Relaxed structures: Im-3m W(110) on P63/mmc Zr(0001)

9 cells of W(110) on 7 of Zr(0001), with [001] along [11-20]; the film is strained by +2.5% and −2.4% in the plane and +0.3% along its normal. The learned potential PET-MAD placed the film on the substrate, for up to three pairs of terminations. DFT then relaxed up to 6 Å on each side of the interface, with the rest of the substrate held and the rest of the film rigid, and the same atoms of each slab alone.

The interface (W54Zr35), relaxed in r2SCAN+rVV10:
89
Lattice="3.2363 0 0 -1.6182 19.6191 0 0 0 38.4" pbc="T T F"
Zr 1.607 0.934 7.341
Zr -0.012 3.737 7.341
Zr 1.607 6.539 7.341
Zr -0.012 9.342 7.341
Zr 1.607 12.145 7.341
Zr -0.012 14.948 7.341
Zr 1.607 17.75 7.341
Zr 0.001 1.866 9.768
Zr 1.619 4.669 9.768
Zr 0.001 7.472 9.768
Zr 1.619 10.275 9.768
Zr 0.001 13.077 9.768
Zr 1.619 15.88 9.768
Zr 0.001 18.683 9.768
Zr 1.618 0.934 12.376
Zr 0 3.737 12.376
Zr 1.618 6.54 12.376
Zr 0 9.342 12.376
Zr 1.618 12.145 12.376
Zr 0 14.948 12.376
Zr 1.618 17.751 12.376
Zr 1.715 4.682 14.92
Zr 0.123 7.475 14.939
Zr -0.05 13.086 14.929
Zr 1.506 15.891 14.914
Zr -0.003 1.867 14.95
Zr 1.67 10.264 14.971
Zr -0.096 18.669 14.962
Zr 1.636 0.902 17.542
Zr 0.31 3.786 17.494
Zr 1.956 6.496 17.479
Zr 1.424 12.22 17.531
Zr -0.326 14.974 17.472
Zr 1.358 17.673 17.506
Zr 0.166 9.236 17.559
W 2.222 4.171 19.939
W 0.586 6.332 19.922
W 1.056 15.062 19.915
W 0.695 1.993 19.983
W 2.262 8.494 19.991
W 0.836 10.699 19.977
W -0.607 12.899 19.972
W -0.582 17.225 19.952
W 0.925 19.406 19.987
W 2.417 1.98 22.206
W 0.766 4.163 22.184
W 2.374 6.333 22.185
W 0.778 8.515 22.198
W -0.797 10.7 22.21
W 0.862 12.882 22.192
W -0.732 15.061 22.183
W 0.878 17.234 22.185
W -0.776 19.419 22.206
W 0.809 1.98 24.43
W 2.415 4.16 24.431
W 0.794 6.337 24.43
W 2.42 8.518 24.434
W 0.822 10.699 24.425
W -0.777 12.88 24.433
W 0.848 15.057 24.428
W -0.773 17.237 24.431
W 0.832 19.418 24.43
W 2.439 1.98 26.669
W 0.821 4.16 26.669
W 2.439 6.339 26.669
W 0.821 8.519 26.669
W -0.797 10.699 26.669
W 0.821 12.879 26.669
W -0.797 15.059 26.669
W 0.821 17.239 26.669
W -0.797 19.419 26.669
W 0.824 1.978 28.899
W 2.442 4.158 28.899
W 0.824 6.338 28.899
W 2.442 8.518 28.899
W 0.824 10.697 28.899
W -0.794 12.877 28.899
W 0.824 15.057 28.899
W -0.794 17.237 28.899
W 0.824 19.417 28.899
W 2.449 1.975 31.053
W 0.831 4.155 31.053
W 2.449 6.335 31.053
W 0.831 8.515 31.053
W -0.787 10.695 31.053
W 0.831 12.874 31.053
W -0.787 15.054 31.053
W 0.831 17.234 31.053
W -0.787 19.414 31.053

The strained slab of Im-3m W(110) alone (W54), relaxed in r2SCAN+rVV10:
54
Lattice="3.2363 0 0 -1.6182 19.6191 0 0 0 25.6" pbc="T T F"
W 0.825 1.973 7.266
W 2.443 4.152 7.266
W 0.825 6.332 7.266
W 2.443 8.512 7.266
W 0.825 10.692 7.266
W -0.793 12.872 7.266
W 0.825 15.052 7.266
W -0.793 17.232 7.266
W 0.825 19.412 7.266
W 2.438 1.972 9.434
W 0.821 4.152 9.434
W 2.439 6.332 9.434
W 0.821 8.512 9.434
W -0.798 10.692 9.434
W 0.82 12.872 9.434
W -0.798 15.052 9.434
W 0.821 17.232 9.434
W -0.798 19.412 9.434
W 0.82 1.973 11.678
W 2.438 4.153 11.678
W 0.82 6.332 11.678
W 2.438 8.512 11.678
W 0.82 10.692 11.678
W -0.799 12.872 11.678
W 0.819 15.052 11.678
W -0.799 17.232 11.678
W 0.82 19.412 11.678
W 2.437 1.973 13.921
W 0.819 4.153 13.921
W 2.437 6.333 13.921
W 0.819 8.513 13.921
W -0.799 10.693 13.921
W 0.819 12.873 13.921
W -0.8 15.053 13.921
W 0.819 17.233 13.921
W -0.799 19.412 13.921
W 0.821 1.971 16.151
W 2.439 4.151 16.151
W 0.821 6.331 16.151
W 2.439 8.511 16.151
W 0.821 10.691 16.151
W -0.797 12.871 16.151
W 0.821 15.051 16.151
W -0.797 17.231 16.151
W 0.821 19.411 16.151
W 2.446 1.969 18.305
W 0.828 4.149 18.305
W 2.446 6.328 18.305
W 0.828 8.508 18.305
W -0.79 10.688 18.305
W 0.828 12.868 18.305
W -0.79 15.048 18.305
W 0.828 17.228 18.305
W -0.79 19.408 18.305
